Relaxed structures from a DFT study of a Si dangling bond (backed by three C) near the interface of SiO2 on 4H-SiC(11-20)

They can include metastable forms and reference structures, such as a clean host or a free molecule. Learned potentials proposed many of the starting structures, and made any amorphous part.

A periodic cell (C160H7O114Si212, net moment 1 μB), relaxed in HSE06:
493
Lattice="10.6618 10.0772 0 -10.6618 10.0772 0 0.455 0.5969 26.1351" pbc="T T T"
C -2.557 12.19 0.543
C 8.104 12.19 0.543
C -4.246 9.518 0.621
C 6.416 9.518 0.622
Si -7.862 10.227 0.633
Si 2.8 10.227 0.633
C -7.835 12.151 0.596
C 2.828 12.151 0.595
Si 4.572 5.186 0.737
C -6.111 7.074 0.668
C 4.55 7.074 0.668
Si -4.319 7.619 0.676
Si 6.343 7.619 0.676
Si -2.545 10.286 0.731
Si 8.117 10.286 0.731
Si 4.572 15.264 0.737
Si 1.025 2.634 0.779
C 0.935 4.529 0.794
C -4.326 4.594 0.838
Si -0.739 5.351 0.805
C -0.611 7.22 0.753
C -9.583 9.512 0.76
C 1.079 9.512 0.76
Si 1.025 12.711 0.778
Si -4.331 12.802 0.784
Si 6.331 12.802 0.785
C 0.935 14.607 0.793
C -4.325 14.672 0.838
Si -0.739 15.428 0.804
C -0.611 17.297 0.753
Si 1.175 7.668 0.903
Si 1.175 17.746 0.903
Si -1.641 2.727 2.15
Si -1.641 12.804 2.149
Si 0.127 0.169 2.233
C -3.39 7.106 2.232
C 7.272 7.106 2.232
Si -1.614 7.77 2.245
C -6.988 9.614 2.203
C 3.674 9.614 2.203
C -1.646 9.656 2.241
C 9.015 9.656 2.241
Si -5.213 10.223 2.169
Si 0.127 10.246 2.232
Si 5.449 10.223 2.169
Si -6.964 12.742 2.194
Si 3.698 12.742 2.194
Si -1.614 17.847 2.245
C 0.12 2.053 2.27
C 3.685 4.548 2.253
C -1.634 4.618 2.283
Si -3.411 5.223 2.324
Si 1.913 5.159 2.3
Si -6.942 7.71 2.258
Si 3.72 7.71 2.258
C -5.2 12.111 2.268
C 0.12 12.13 2.269
C 5.461 12.111 2.268
C 3.685 14.626 2.253
C -1.634 14.695 2.283
Si 1.912 15.236 2.3
Si -3.411 15.3 2.324
C 1.985 7.029 2.383
C 1.985 17.107 2.384
C -4.305 9.614 3.73
C 6.357 9.614 3.731
C -7.869 12.134 3.745
C 2.793 12.134 3.746
C -2.528 12.163 3.728
C 8.133 12.163 3.728
Si 1.013 2.678 3.8
C -4.313 4.57 3.824
C 1.017 4.559 3.827
Si -0.75 5.211 3.816
Si 4.579 5.197 3.79
C -6.048 7.097 3.781
C -0.744 7.113 3.791
C 4.614 7.097 3.781
Si -4.281 7.73 3.772
Si 1.037 7.718 3.831
Si 6.381 7.73 3.772
C -9.634 9.607 3.77
C 1.028 9.607 3.77
Si -7.861 10.242 3.754
Si 2.801 10.242 3.754
Si -2.535 10.271 3.767
Si 8.127 10.271 3.767
Si -4.311 12.757 3.79
Si 1.013 12.755 3.8
Si 6.351 12.757 3.79
C -4.312 14.647 3.824
C 1.017 14.636 3.827
Si -0.75 15.289 3.816
Si 4.579 15.274 3.79
C -0.744 17.19 3.791
Si 1.037 17.795 3.831
Si 0.133 0.166 5.312
C 0.127 2.057 5.329
Si -1.645 2.692 5.297
C -1.643 4.578 5.337
C 3.688 4.572 5.322
Si -3.418 5.206 5.342
Si 1.915 5.201 5.344
C -3.406 7.103 5.314
C 7.256 7.103 5.315
Si -6.961 7.722 5.312
Si -1.636 7.732 5.321
Si 3.701 7.722 5.312
C -6.972 9.611 5.294
C -1.648 9.623 5.304
C 3.689 9.611 5.295
C 9.014 9.623 5.304
Si -5.198 10.243 5.287
Si 0.133 10.244 5.312
Si 5.464 10.243 5.288
C -5.199 12.135 5.319
C 0.128 12.134 5.33
C 5.463 12.135 5.32
Si -6.977 12.759 5.295
Si -1.645 12.769 5.296
Si 3.685 12.758 5.295
C 3.688 14.649 5.323
C -1.643 14.656 5.337
Si -3.418 15.284 5.342
Si 1.915 15.278 5.345
Si -1.636 17.81 5.321
C 1.925 7.097 5.353
C 1.925 17.174 5.353
C -6.074 7.099 6.843
C 4.588 7.099 6.843
Si -4.301 7.726 6.845
Si 6.361 7.726 6.845
C -4.31 9.615 6.832
C 6.352 9.615 6.832
Si -7.863 10.243 6.836
Si -2.534 10.249 6.842
Si 2.798 10.244 6.837
Si 8.127 10.249 6.842
C -7.867 12.137 6.832
C -2.536 12.142 6.839
C 2.795 12.138 6.834
C 8.125 12.142 6.839
Si 1.018 2.685 6.864
C -4.308 4.574 6.87
C 1.024 4.573 6.875
Si -0.75 5.209 6.865
Si 4.58 5.205 6.856
C -0.745 7.105 6.855
Si 1.031 7.726 6.871
C -9.64 9.615 6.851
C 1.021 9.615 6.851
Si -4.313 12.762 6.856
Si 1.018 12.762 6.865
Si 6.349 12.762 6.857
C -4.308 14.652 6.87
C 1.024 14.65 6.875
Si -0.75 15.286 6.865
Si 4.58 15.282 6.857
C -0.745 17.182 6.856
Si 1.031 17.803 6.871
C 0.126 2.065 8.404
Si -1.649 2.689 8.384
C -1.64 4.577 8.393
C 3.691 4.573 8.39
Si -3.414 5.208 8.397
Si 1.917 5.206 8.405
C -3.409 7.103 8.379
C 1.922 7.102 8.4
C 7.253 7.103 8.38
Si -6.965 7.723 8.375
Si -1.635 7.729 8.387
Si 3.697 7.724 8.375
C -6.976 9.612 8.373
C -1.647 9.618 8.379
C 3.685 9.612 8.375
C 9.015 9.618 8.379
Si -5.201 10.245 8.374
Si 0.129 10.249 8.389
Si 5.46 10.245 8.375
C -5.203 12.139 8.392
C 0.126 12.142 8.405
C 5.458 12.139 8.393
Si -6.98 12.762 8.371
Si -1.649 12.767 8.384
Si 3.681 12.761 8.374
C -1.64 14.655 8.393
C 3.691 14.65 8.39
Si -3.415 15.285 8.397
Si 1.917 15.283 8.405
C 1.922 17.179 8.4
Si -1.635 17.806 8.387
Si 0.129 20.326 8.389
Si 1.013 2.689 9.947
C -4.301 4.576 9.933
C 1.03 4.577 9.942
Si -0.744 5.209 9.921
Si 4.585 5.204 9.924
C -6.068 7.097 9.897
C -0.737 7.104 9.918
C 4.594 7.097 9.897
Si -4.294 7.727 9.911
Si 1.033 7.73 9.93
Si 6.367 7.727 9.912
C -9.648 9.622 9.928
C -4.315 9.617 9.913
C 1.013 9.622 9.928
C 6.346 9.617 9.914
Si -7.871 10.242 9.911
Si -2.539 10.247 9.914
Si 2.79 10.243 9.913
Si 8.122 10.248 9.914
C -7.875 12.135 9.896
C -2.543 12.142 9.921
C 2.786 12.135 9.9
C 8.118 12.142 9.921
Si -4.318 12.764 9.934
Si 1.013 12.766 9.949
Si 6.343 12.764 9.935
C -4.302 14.653 9.933
C 1.029 14.654 9.942
Si -0.745 15.286 9.921
Si 4.585 15.281 9.924
C -0.737 17.181 9.918
Si 1.033 17.807 9.93
C -3.38 7.105 11.438
C 7.282 7.105 11.438
Si -6.956 7.713 11.423
Si 3.705 7.715 11.423
C -6.983 9.602 11.446
C -1.655 9.623 11.447
C 3.678 9.604 11.449
C 9.007 9.623 11.447
Si -5.22 10.251 11.447
Si 5.442 10.253 11.448
Si -6.992 12.759 11.424
Si 3.667 12.758 11.43
C 0.109 2.081 11.506
Si -1.66 2.692 11.458
C -1.627 4.58 11.452
C 3.696 4.563 11.458
Si -3.404 5.208 11.461
Si 1.93 5.211 11.475
C 1.931 7.105 11.457
Si -1.61 7.736 11.454
Si 0.12 10.26 11.469
C -5.219 12.143 11.475
C 5.444 12.144 11.476
C 0.109 12.159 11.508
Si -1.661 12.769 11.459
C 3.696 14.64 11.457
C -1.629 14.657 11.452
Si -3.405 15.285 11.462
Si 1.93 15.288 11.474
C 1.931 17.181 11.456
Si -1.61 17.813 11.454
Si 0.12 20.337 11.468
C -6.01 7.037 12.892
C 4.653 7.039 12.891
Si -4.277 7.742 12.946
Si 6.385 7.742 12.946
C -7.935 12.107 12.893
C 2.732 12.114 12.906
C -4.283 4.572 13.013
C 1.082 4.622 13.046
Si -0.711 5.233 12.964
Si 4.599 5.162 12.998
C -0.706 7.115 12.996
Si 1.075 7.747 13.006
C -4.357 9.632 12.978
C 0.998 9.622 13.001
C 6.304 9.633 12.979
Si -7.896 10.229 12.978
Si -2.579 10.229 12.978
Si 2.765 10.234 12.982
Si 8.083 10.229 12.978
C -2.581 12.126 12.989
C 8.084 12.126 12.99
Si -4.338 12.764 13.032
Si 6.329 12.765 13.03
C -4.286 14.647 13.016
C 1.081 14.701 13.045
Si 4.598 15.237 12.999
Si -0.712 15.31 12.964
C -0.706 17.192 12.995
Si 1.075 17.823 13.006
C 0.999 19.698 13.001
Si 1.013 2.724 13.056
Si 1.015 12.803 13.057
Si -1.683 2.734 14.436
Si -6.802 7.686 14.388
Si 3.861 7.687 14.388
Si -7.098 12.684 14.406
Si 3.568 12.676 14.426
Si -1.687 12.811 14.434
C -1.627 4.614 14.47
Si -3.378 5.305 14.489
C -3.401 7.165 14.494
C 2.078 7.213 14.525
C 7.261 7.165 14.494
Si -1.641 7.705 14.517
C -6.948 9.528 14.472
C 3.714 9.529 14.477
C -1.675 9.56 14.457
C 8.987 9.561 14.456
Si 0.033 10.222 14.501
Si 10.696 10.221 14.5
C -1.628 14.692 14.47
Si -3.379 15.382 14.491
C 2.078 17.29 14.527
Si -1.64 17.782 14.517
C 0.063 2.042 14.584
C 3.724 4.508 14.587
Si 1.991 5.334 14.592
Si -5.22 10.224 14.565
Si 5.444 10.226 14.567
C -5.312 12.121 14.566
C 0.059 12.12 14.585
C 5.356 12.123 14.556
C 3.724 14.578 14.581
Si 1.993 15.41 14.591
H -2.168 9.937 15.36
H 8.495 9.938 15.359
H 2.877 12.165 15.626
O -5.905 7.277 15.726
O 4.759 7.276 15.724
O -4.234 5.015 15.849
O 0.96 5.07 15.817
O -0.965 6.928 15.841
O -7.613 9.504 15.774
O -4.464 9.473 15.818
O 0.56 9.469 15.85
O 3.057 9.487 15.783
O 6.199 9.474 15.819
O 0.96 15.144 15.816
O -0.963 17.004 15.839
Si -0.646 5.321 15.902
O -5.17 12.772 15.856
O 5.477 12.773 15.851
O -4.236 15.095 15.851
Si -0.646 15.397 15.901
O 0.554 19.544 15.851
O 0.349 2.442 15.968
Si -4.369 7.83 15.964
Si 6.293 7.83 15.963
Si 1.785 8.417 15.951
O -2.204 12.422 15.957
O 8.468 12.42 15.961
O 0.335 12.519 15.971
Si -5.671 14.353 15.984
Si 4.989 14.359 15.979
Si 1.785 18.499 15.95
Si -0.958 2.815 16.929
Si -0.973 12.895 16.93
O -1.052 4.432 17.205
O -1.057 14.512 17.204
O 1.666 7.631 17.345
O 1.671 17.714 17.345
O 4.36 4.594 17.422
O -3.731 7.507 17.423
O 6.932 7.507 17.423
O 4.36 14.675 17.418
O -0.951 2.086 18.333
O -0.969 12.165 18.334
Si 1.717 7.806 18.946
Si -3.51 8.128 18.916
Si 7.152 8.127 18.916
Si 1.718 17.885 18.946
O -2.07 8.878 18.984
O 8.592 8.878 18.983
Si -6.118 14.358 18.986
Si 4.543 14.36 18.982
O -7.373 8.053 19.238
O 3.288 8.055 19.235
O -4.819 9.053 19.153
O 5.842 9.051 19.154
O 0.609 8.92 19.346
O -6.666 12.896 19.299
O 3.995 12.897 19.293
O 0.609 18.999 19.346
O -4.558 14.409 19.372
O 6.102 14.413 19.369
O -6.947 10.445 19.631
O 3.716 10.446 19.63
O 1.386 6.484 19.828
O 1.386 16.561 19.826
Si -1.337 2.132 19.897
O 3.726 5.33 19.872
Si -6.265 9.032 19.868
Si 4.396 9.032 19.867
Si -1.342 12.209 19.9
O 3.725 15.407 19.87
Si -0.841 9.22 20.003
Si -0.84 19.298 20.002
O -3.475 7.082 20.137
O 7.189 7.08 20.137
O -2.89 12.557 20.134
O 7.776 12.562 20.118
O 1.717 2.001 20.272
Si -7.356 11.83 20.262
Si 3.306 11.832 20.259
O 1.717 12.079 20.27
O -0.984 10.754 20.448
O 9.675 10.754 20.448
Si -3.787 13.784 20.65
Si 6.877 13.785 20.643
O -0.487 3.214 20.734
O -0.489 13.291 20.733
Si 2.457 5.718 20.783
Si 2.456 15.796 20.781
Si 0.993 2.995 21.317
O -2.929 4.879 21.33
Si 0.992 13.072 21.315
O -2.93 14.956 21.334
O 1.744 4.418 21.401
O -0.935 8.434 21.401
O -6.074 8.661 21.426
O 4.584 8.662 21.426
O 1.742 14.496 21.399
O -0.935 18.512 21.401
Si -3.491 6.364 21.585
Si -3.491 16.442 21.585
O -6.929 11.868 21.814
O 3.734 11.872 21.812
O -4.837 13.315 21.759
O 5.832 13.309 21.754
O 3.017 6.621 22.009
O 3.017 16.699 22.007
O -5.007 6.376 22.163
O 5.655 6.379 22.162
Si -6.26 7.376 22.388
Si 4.402 7.377 22.388
O -2.554 7.02 22.723
Si -5.65 12.292 22.682
Si 5.014 12.293 22.68
O -2.554 17.098 22.723
O 1.015 2.325 22.799
Si -1.673 8.366 22.827
O 1.015 12.403 22.797
Si -1.673 18.444 22.827
O -4.751 11.013 23.016
O 5.908 11.012 23.017
O -2.667 9.588 23.155
O 7.994 9.588 23.155
O -6.271 7.884 23.917
O 4.391 7.885 23.918
O -0.533 8.282 23.98
Si -3.461 10.746 23.95
Si 7.199 10.745 23.951
O -2.573 12.103 23.964
O 8.086 12.103 23.964
O -6.123 12.992 24.046
O 4.542 12.997 24.042
O -0.533 18.36 23.98
O -0.618 3.773 24.079
O -0.617 13.851 24.079
Si 0.862 3.14 24.183
Si 0.863 13.217 24.181
O 2.227 4.024 24.367
O 2.228 14.1 24.366
O -3.064 4.556 24.467
O -3.064 14.634 24.467
Si -2.011 3.303 24.779
Si -2.01 13.381 24.778
Si 3.643 3.665 25.14
Si 3.645 13.743 25.138
Si -6.704 8.343 25.391
Si 3.958 8.343 25.392
Si -0.36 8.975 25.422
O -4.176 10.472 25.406
O 6.485 10.472 25.407
Si -0.36 19.052 25.422
Si -2.891 5.787 25.534
O -3.213 7.405 25.487
O 7.449 7.405 25.487
O -6.791 9.98 25.498
O 3.871 9.98 25.498
O -1.513 10.107 25.548
O 9.149 10.107 25.549
Si -2.89 15.864 25.534
O 0.769 2.45 25.648
O 4.322 5.089 25.555
O 0.966 9.949 25.554
O 0.769 12.527 25.647
O 4.321 15.167 25.555
O 0.965 20.026 25.554
O -1.283 5.642 25.708
O 2.471 7.74 25.722
O -1.283 15.719 25.708
O 2.471 17.817 25.722
H -4.646 12.965 25.752
H 6.015 12.965 25.753
H 1.914 5.526 26.058
H 1.914 15.604 26.058

A periodic cell (C160H7O114Si212, charge -1), relaxed in HSE06:
493
Lattice="10.6618 10.0772 0 -10.6618 10.0772 0 0.455 0.5969 26.1351" pbc="T T T"
C -2.558 12.19 0.544
C 8.105 12.191 0.544
C -4.246 9.518 0.623
C 6.416 9.519 0.621
Si -7.861 10.227 0.634
Si 2.799 10.226 0.634
C -7.834 12.15 0.593
C 2.825 12.15 0.599
Si 4.572 5.186 0.738
C -6.112 7.073 0.668
C 4.55 7.074 0.666
Si -4.319 7.618 0.678
Si 6.343 7.619 0.676
Si -2.545 10.285 0.733
Si 8.117 10.286 0.733
Si 4.572 15.262 0.739
Si 1.025 2.632 0.776
C 0.935 4.529 0.792
C -4.326 4.594 0.838
Si -0.739 5.35 0.806
C -0.611 7.219 0.753
C -9.583 9.511 0.761
C 1.078 9.511 0.76
Si 1.023 12.711 0.783
Si -4.331 12.802 0.786
Si 6.331 12.802 0.786
C 0.935 14.606 0.795
C -4.325 14.671 0.838
Si -0.739 15.428 0.807
C -0.611 17.297 0.754
Si 1.175 7.668 0.904
Si 1.175 17.745 0.906
Si 0.127 0.169 2.235
Si -1.641 2.726 2.151
C -3.39 7.105 2.232
C 7.272 7.106 2.232
Si -1.614 7.769 2.246
C -6.988 9.613 2.203
C 3.674 9.614 2.203
C -1.647 9.656 2.241
C 9.015 9.656 2.242
Si -5.213 10.222 2.171
Si 0.126 10.245 2.235
Si 5.449 10.223 2.17
Si -6.964 12.741 2.194
Si 3.697 12.741 2.197
Si -1.642 12.804 2.152
Si -1.614 17.847 2.247
C 0.12 2.053 2.267
C 3.685 4.548 2.252
C -1.634 4.618 2.283
Si -3.411 5.222 2.326
Si 1.912 5.158 2.301
Si -6.942 7.71 2.26
Si 3.72 7.71 2.258
C -5.201 12.11 2.268
C 0.119 12.13 2.271
C 5.461 12.111 2.268
C 3.684 14.625 2.253
C -1.634 14.695 2.284
Si 1.912 15.236 2.303
Si -3.411 15.3 2.325
C 1.985 7.029 2.382
C 1.985 17.106 2.384
C -4.305 9.614 3.73
C 6.357 9.614 3.73
C -7.869 12.134 3.742
C 2.793 12.134 3.746
C -2.529 12.163 3.727
C 8.133 12.163 3.727
Si 1.013 2.677 3.801
C -4.312 4.57 3.823
C 1.017 4.559 3.826
Si -0.749 5.211 3.818
Si 4.579 5.197 3.791
C -6.047 7.097 3.781
C -0.744 7.112 3.79
C 4.614 7.097 3.779
Si -4.281 7.73 3.774
Si 1.038 7.717 3.833
Si 6.381 7.73 3.774
C -9.634 9.607 3.77
C 1.028 9.607 3.77
Si -7.861 10.242 3.756
Si 2.801 10.242 3.756
Si -2.535 10.27 3.769
Si 8.127 10.271 3.769
Si -4.311 12.757 3.791
Si 1.012 12.754 3.803
Si 6.351 12.757 3.792
C -4.312 14.647 3.823
C 1.017 14.636 3.828
Si -0.75 15.289 3.819
Si 4.579 15.274 3.792
C -0.744 17.19 3.791
Si 1.037 17.795 3.834
Si 0.134 0.167 5.315
C 0.128 2.057 5.328
Si -1.645 2.691 5.299
C -1.642 4.578 5.337
C 3.689 4.572 5.321
Si -3.418 5.206 5.345
Si 1.915 5.201 5.347
C -3.406 7.102 5.314
C 7.256 7.103 5.313
Si -6.96 7.723 5.315
Si -1.636 7.732 5.323
Si 3.701 7.722 5.313
C -6.973 9.611 5.294
C -1.648 9.623 5.303
C 3.689 9.611 5.294
C 9.014 9.624 5.304
Si -5.198 10.243 5.29
Si 0.133 10.243 5.314
Si 5.464 10.242 5.29
C -5.199 12.135 5.317
C 0.127 12.133 5.329
C 5.463 12.135 5.319
Si -6.977 12.758 5.295
Si -1.645 12.769 5.299
Si 3.685 12.759 5.298
C 3.688 14.649 5.323
C -1.643 14.656 5.337
Si -3.418 15.284 5.345
Si 1.915 15.279 5.347
Si -1.636 17.81 5.324
C 1.925 7.097 5.352
C 1.925 17.174 5.353
C -6.074 7.099 6.843
C 4.588 7.1 6.841
Si -4.301 7.727 6.848
Si 6.361 7.726 6.847
C -4.31 9.615 6.831
C 1.021 9.614 6.85
C 6.353 9.615 6.831
Si -7.863 10.245 6.841
Si -2.535 10.249 6.844
Si 2.799 10.243 6.839
Si 8.128 10.249 6.845
C -7.867 12.138 6.827
C -2.536 12.143 6.837
C 2.795 12.138 6.833
C 8.126 12.143 6.838
Si 1.019 2.684 6.867
C -4.308 4.574 6.869
C 1.024 4.573 6.874
Si -0.749 5.208 6.867
Si 4.58 5.204 6.859
C -0.745 7.105 6.854
Si 1.031 7.725 6.874
C -9.64 9.615 6.851
Si -4.314 12.762 6.858
Si 1.017 12.762 6.867
Si 6.349 12.762 6.859
C -4.308 14.652 6.868
C 1.023 14.651 6.874
Si -0.75 15.286 6.868
Si 4.58 15.282 6.859
C -0.745 17.182 6.855
Si 1.031 17.804 6.875
C 0.127 2.066 8.403
Si -1.647 2.689 8.387
C -1.64 4.578 8.392
C 3.692 4.574 8.387
Si -3.414 5.208 8.399
Si 1.918 5.205 8.409
C -3.409 7.103 8.379
C 1.922 7.102 8.398
C 7.253 7.103 8.378
Si -6.965 7.726 8.379
Si -1.635 7.729 8.389
Si 3.697 7.723 8.377
C -6.977 9.613 8.375
C -1.648 9.618 8.377
C 3.685 9.613 8.373
C 9.016 9.618 8.379
Si -5.202 10.246 8.378
Si 0.128 10.248 8.391
Si 5.461 10.245 8.377
C -5.203 12.139 8.387
C 0.125 12.141 8.402
C 5.458 12.139 8.391
Si -6.982 12.761 8.374
Si -1.65 12.766 8.387
Si 3.681 12.762 8.376
C -1.64 14.655 8.392
C 3.69 14.651 8.39
Si -3.416 15.284 8.401
Si 1.916 15.284 8.407
C 1.922 17.18 8.399
Si -1.635 17.807 8.39
Si 0.131 20.328 8.394
C -4.302 4.576 9.932
C 1.03 4.577 9.942
Si -0.742 5.208 9.923
Si 4.583 5.201 9.931
C -6.069 7.097 9.897
C -0.737 7.104 9.916
C 4.594 7.097 9.893
Si -4.295 7.729 9.914
Si 1.035 7.728 9.933
Si 6.367 7.726 9.914
C -9.647 9.623 9.929
C -4.317 9.617 9.913
C 1.013 9.621 9.926
C 6.347 9.617 9.912
Si -7.869 10.249 9.921
Si -2.542 10.248 9.916
Si 2.79 10.243 9.914
Si 8.124 10.248 9.918
C -7.871 12.138 9.889
C -2.544 12.142 9.918
C 2.785 12.135 9.897
C 8.118 12.143 9.919
Si -4.322 12.762 9.937
Si 1.011 12.766 9.949
Si 6.345 12.765 9.936
C -4.302 14.652 9.931
C 1.028 14.654 9.94
Si -0.747 15.286 9.925
Si 4.585 15.283 9.927
C -0.737 17.181 9.917
Si 1.034 17.81 9.933
Si 1.019 2.688 9.955
C -1.627 4.58 11.45
C -3.38 7.104 11.436
C 7.283 7.103 11.435
Si -6.957 7.72 11.428
Si 3.708 7.713 11.425
C -1.656 9.623 11.446
C 3.678 9.605 11.445
C 9.01 9.623 11.447
Si 5.442 10.252 11.449
Si -6.995 12.756 11.446
Si 3.667 12.758 11.429
C 0.111 2.084 11.508
Si -1.653 2.692 11.458
C 3.697 4.565 11.454
Si -3.402 5.209 11.462
Si 1.935 5.205 11.482
C 1.932 7.104 11.456
Si -1.611 7.736 11.455
C -6.986 9.604 11.454
Si -5.225 10.255 11.454
Si 0.117 10.259 11.468
C -5.217 12.143 11.464
C 5.443 12.145 11.474
C 0.107 12.158 11.502
Si -1.667 12.767 11.462
C 3.695 14.64 11.456
C -1.632 14.656 11.451
Si -3.413 15.28 11.47
Si 1.928 15.289 11.475
C 1.931 17.182 11.455
Si -1.611 17.813 11.456
Si 0.125 20.342 11.476
C -6.011 7.036 12.892
C 4.656 7.042 12.884
Si -4.28 7.745 12.947
Si 6.382 7.742 12.943
C -7.92 12.114 12.887
C 2.73 12.113 12.902
C -4.284 4.571 13.011
C 1.084 4.622 13.048
Si 4.583 5.148 13.018
Si -0.702 5.23 12.963
C -0.706 7.114 12.992
Si 1.076 7.743 13.008
C -4.36 9.629 12.98
C 0.998 9.622 12.998
C 6.308 9.635 12.976
Si -2.587 10.232 12.978
Si 2.765 10.232 12.979
Si 8.088 10.23 12.98
Si -7.895 10.258 12.998
C -2.587 12.126 12.985
C 8.085 12.127 12.984
Si -4.366 12.756 13.044
Si 6.332 12.765 13.03
C -4.291 14.645 13.016
C 1.076 14.697 13.041
Si 4.598 15.239 12.998
Si -0.719 15.308 12.965
C -0.706 17.19 12.994
Si 1.075 17.826 13.007
C 1.001 19.698 13.005
Si 1.045 2.717 13.072
Si 1.012 12.801 13.052
Si -1.68 2.734 14.43
Si -6.803 7.691 14.39
Si 3.859 7.679 14.383
Si 3.568 12.672 14.422
Si -1.696 12.808 14.433
C -1.624 4.615 14.465
Si -3.373 5.303 14.486
C -3.4 7.162 14.491
C 2.074 7.214 14.525
C 7.263 7.169 14.488
Si -1.641 7.704 14.513
C -6.951 9.526 14.489
C 3.714 9.527 14.472
C -1.677 9.559 14.453
C 8.995 9.563 14.458
Si 0.03 10.222 14.496
Si 10.709 10.225 14.508
C -1.636 14.689 14.472
Si -3.396 15.382 14.495
C 2.076 17.279 14.52
Si -1.641 17.784 14.514
C 0.061 2.043 14.594
C 3.725 4.526 14.576
Si 2.014 5.319 14.599
Si -5.228 10.244 14.575
Si 5.444 10.223 14.563
C -5.315 12.12 14.554
C 0.057 12.12 14.579
C 5.355 12.121 14.553
Si -7.228 12.555 14.616
C 3.722 14.575 14.578
Si 1.99 15.405 14.583
H -2.172 9.935 15.355
H 8.497 9.939 15.359
H 2.874 12.162 15.619
O -5.898 7.253 15.717
O 4.755 7.297 15.729
O -4.229 5.004 15.845
O 0.961 5.074 15.819
O -0.965 6.929 15.837
O -7.585 9.434 15.811
O -4.466 9.465 15.819
O 0.557 9.474 15.848
O 3.052 9.498 15.775
O 6.205 9.477 15.816
O -5.084 12.802 15.808
O 0.957 15.14 15.809
O -0.965 17.002 15.838
Si -0.641 5.322 15.896
Si 1.785 8.421 15.94
O 8.433 12.435 15.948
O 5.465 12.768 15.852
Si -5.689 14.342 15.949
O -4.261 15.137 15.855
Si -0.65 15.396 15.895
O 0.565 19.531 15.851
O 0.31 2.444 15.986
Si -4.372 7.828 15.956
Si 6.294 7.829 15.956
O -2.189 12.412 15.964
O 0.347 12.518 15.963
Si 4.989 14.358 15.972
Si 1.786 18.476 15.951
Si -0.999 2.827 16.925
Si -0.957 12.893 16.923
O -1.072 4.445 17.203
O -1.049 14.509 17.204
O 1.667 7.646 17.344
O 1.654 17.681 17.345
O 4.364 4.579 17.409
O -3.741 7.502 17.425
O 6.94 7.516 17.419
O 4.368 14.671 17.419
O -1.026 2.099 18.333
O -0.935 12.168 18.332
Si 1.713 7.813 18.941
Si -3.52 8.128 18.911
Si 7.158 8.132 18.909
Si 1.719 17.864 18.94
O -2.077 8.873 18.986
O 8.595 8.889 18.987
Si -6.116 14.347 18.964
Si 4.549 14.351 18.979
O -7.37 8.033 19.229
O 3.287 8.048 19.245
O -4.826 9.058 19.159
O 5.845 9.051 19.154
O 0.606 8.93 19.346
O -6.601 12.864 19.299
O 3.977 12.897 19.295
O -4.564 14.449 19.385
O 6.109 14.38 19.37
O 0.616 18.98 19.35
O -6.987 10.424 19.65
O 3.717 10.442 19.62
O 1.375 6.494 19.825
O 1.393 16.543 19.83
Si -1.351 2.129 19.905
O 3.691 5.29 19.857
Si -6.276 9.023 19.864
Si 4.398 9.03 19.863
Si -1.338 12.216 19.889
O 3.744 15.404 19.876
Si -0.846 9.225 19.998
Si -0.831 19.297 20
O -3.486 7.08 20.136
O 7.2 7.089 20.136
O -2.885 12.581 20.101
O 7.764 12.53 20.187
O 1.734 2.049 20.256
Si -7.347 11.834 20.255
Si 3.302 11.823 20.257
O 1.711 12.056 20.279
O -1.005 10.757 20.444
O 9.707 10.756 20.442
Si -3.785 13.798 20.64
O -0.494 3.218 20.727
O -0.486 13.288 20.741
Si 6.87 13.775 20.662
Si 2.444 5.72 20.774
Si 2.467 15.782 20.781
Si 0.988 3.012 21.311
O -2.934 4.878 21.332
Si 0.995 13.061 21.319
O -2.923 14.961 21.336
O 1.71 4.447 21.423
O -0.933 8.443 21.401
O -6.082 8.651 21.424
O 4.589 8.67 21.426
O 1.76 14.477 21.396
O -0.933 18.516 21.402
Si -3.493 6.364 21.582
Si -3.486 16.447 21.58
O -6.925 11.875 21.812
O 3.736 11.857 21.809
O -4.814 13.307 21.761
O 5.809 13.332 21.775
O 3.024 6.624 21.992
O 3.019 16.683 22.013
O -5.004 6.375 22.173
O 5.658 6.383 22.157
Si -6.261 7.37 22.39
Si 4.404 7.38 22.381
O -2.551 7.021 22.717
Si -5.644 12.294 22.678
Si 5.006 12.291 22.684
O -2.554 17.103 22.724
O 1.012 2.329 22.79
Si -1.672 8.368 22.825
O 1.016 12.398 22.805
Si -1.671 18.447 22.827
O -4.756 11.009 23.02
O 5.915 11.018 23.015
O -2.67 9.586 23.158
O 7.997 9.592 23.156
O -6.275 7.883 23.918
O 4.387 7.884 23.913
O -0.534 8.283 23.98
Si -3.465 10.744 23.951
Si 7.202 10.749 23.951
O -2.576 12.102 23.965
O 8.092 12.105 23.965
O -6.116 12.998 24.042
O -0.532 18.361 23.981
O -0.615 3.777 24.079
O 4.525 12.978 24.052
O -0.619 13.849 24.08
Si 0.865 3.141 24.176
Si 0.862 13.217 24.185
O 2.231 4.023 24.364
O 2.224 14.104 24.371
O -3.063 4.557 24.467
O -3.063 14.634 24.468
Si -2.007 3.305 24.78
Si -2.012 13.379 24.78
Si 3.647 3.664 25.137
Si 3.639 13.741 25.144
Si -6.705 8.342 25.392
Si 3.957 8.343 25.389
Si -0.361 8.975 25.423
O -4.177 10.471 25.408
O 6.487 10.474 25.406
Si -0.36 19.052 25.424
Si -2.891 5.787 25.536
O -3.214 7.405 25.487
O 7.45 7.405 25.487
O -6.792 9.978 25.499
O 3.87 9.979 25.498
O -1.514 10.106 25.549
O 9.149 10.107 25.55
Si -2.89 15.864 25.535
O 0.772 2.45 25.642
O 4.322 5.089 25.555
O 0.964 9.949 25.553
O 4.323 15.163 25.556
O 0.966 20.026 25.554
O -1.284 5.643 25.709
O 2.471 7.74 25.721
O 0.768 12.527 25.65
O -1.282 15.72 25.708
O 2.47 17.816 25.723
H -4.645 12.965 25.752
H 6.016 12.965 25.753
H 1.914 5.526 26.057
H 1.913 15.602 26.06
